Relaxed structures: In0.3125Al0.6875As/InAs0.4375P0.5625 on InAs0.4375P0.5625(001)

Each layer is strained to the substrate's lattice, and an alloy is one quasirandom cell.

Bulk In0.3125Al0.6875As, strained in its (001) plane (11 Al, 16 As and 5 In atoms), relaxed in r2SCAN+rVV10:
32
Lattice="8.4471 0 0 0 8.4471 0 0 0 11.2005" pbc="T T T"
In 0.005 4.259 0.704
Al 4.223 4.257 0.699
In 0.007 8.41 0.699
In 4.218 8.413 0.695
As 6.237 4.337 2.127
As 2.212 4.225 2.189
As 6.335 8.342 2.216
As 2.114 0.002 2.276
Al 2.128 2.128 3.58
In 6.32 2.135 3.582
Al 2.129 6.321 3.572
Al 6.32 6.319 3.576
As 4.234 6.335 4.929
As 8.437 6.321 4.904
As 0.099 2.12 5.012
As 4.124 2.112 5.039
Al 4.223 4.253 6.3
Al 8.446 4.251 6.295
Al 4.223 8.417 6.304
Al 8.446 8.415 6.3
As 6.334 4.222 7.646
As 2.111 4.332 7.587
As 2.121 8.34 7.614
As 6.322 0.001 7.672
In 2.131 2.127 9.027
Al 6.317 2.128 9.028
Al 2.127 6.319 9.022
Al 6.318 6.319 9.016
As 0.008 6.333 10.297
As 8.347 2.112 10.412
As 4.213 6.236 10.385
As 4.324 2.21 10.499

A superlattice of the two layers (15 Al, 33 As, 33 In and 15 P atoms), relaxed in r2SCAN:
96
Lattice="8.4471 0 0 0 8.4471 0 0 0 34.7247" pbc="T T T"
Al 4.206 4.245 0.725
In 0.033 8.394 0.732
In 4.194 8.431 0.706
In 0.019 4.272 0.757
As 6.228 4.324 2.141
As 2.218 4.227 2.238
As 6.329 8.351 2.209
As 2.121 8.445 2.323
Al 2.129 2.128 3.613
In 6.32 2.13 3.599
Al 2.136 6.32 3.609
Al 6.312 6.323 3.574
As 8.428 6.322 4.912
As 0.095 2.119 5.031
As 4.243 6.336 4.952
As 4.127 2.111 5.061
Al 4.227 4.253 6.315
Al 8.443 4.252 6.304
Al 4.226 8.417 6.32
Al 8.443 8.413 6.31
As 2.11 4.332 7.593
As 2.12 8.339 7.618
As 6.324 0.001 7.682
As 6.336 4.221 7.657
In 2.13 2.125 9.032
Al 6.319 2.127 9.034
Al 2.125 6.321 9.022
Al 6.32 6.32 9.019
As 0.008 6.335 10.296
As 8.347 2.108 10.416
As 4.213 6.239 10.38
As 4.326 2.207 10.502
In 0.007 4.26 11.898
Al 4.224 4.261 11.888
In 0.004 8.406 11.904
In 4.224 8.409 11.899
As 6.236 4.347 13.312
As 2.215 4.227 13.373
As 6.336 8.335 13.432
As 2.115 0.001 13.473
Al 2.133 2.135 14.764
In 6.318 2.151 14.767
Al 2.125 6.316 14.759
Al 6.325 6.304 14.789
As 0.007 6.298 16.081
As 4.219 6.319 16.1
As 0.103 2.144 16.159
As 4.121 2.127 16.203
In 8.431 8.426 17.648
In 0.027 4.243 17.731
In 4.199 4.258 17.728
In 4.24 8.413 17.677
P 6.333 4.235 19.142
P 6.34 8.437 19.126
P 2.116 4.252 19.214
As 2.107 8.421 19.194
In 6.304 2.111 20.572
In 6.337 6.337 20.612
In 2.149 2.15 20.658
In 2.109 6.3 20.725
P 4.256 2.116 22.102
As 8.421 2.117 22.123
P 4.259 6.332 22.111
P 8.411 6.33 22.116
In 4.272 0 23.554
In 4.278 4.224 23.562
In 8.391 4.272 23.617
In 8.397 8.398 23.607
As 2.126 4.24 25.079
P 6.319 4.238 25.091
As 2.127 8.431 25.074
P 6.318 8.432 25.085
In 6.334 2.114 26.511
In 2.109 2.108 26.6
In 2.159 6.339 26.648
In 6.291 6.333 26.561
As 4.252 2.116 28.095
As 8.415 2.11 28.108
P 4.253 6.331 28.096
As 8.42 6.338 28.11
In 4.241 4.27 29.597
In 4.28 8.402 29.579
In 8.387 0.001 29.665
In 8.431 4.223 29.657
P 2.133 4.231 31.049
P 6.314 4.237 31.094
As 2.147 8.443 31.1
P 6.294 8.433 31.146
In 6.253 2.136 32.551
In 2.192 2.178 32.561
In 2.137 6.272 32.572
In 6.306 6.31 32.592
As 0 2.12 33.993
P 0.015 6.323 33.977
P 4.223 2.229 34.122
P 4.204 6.219 34.084
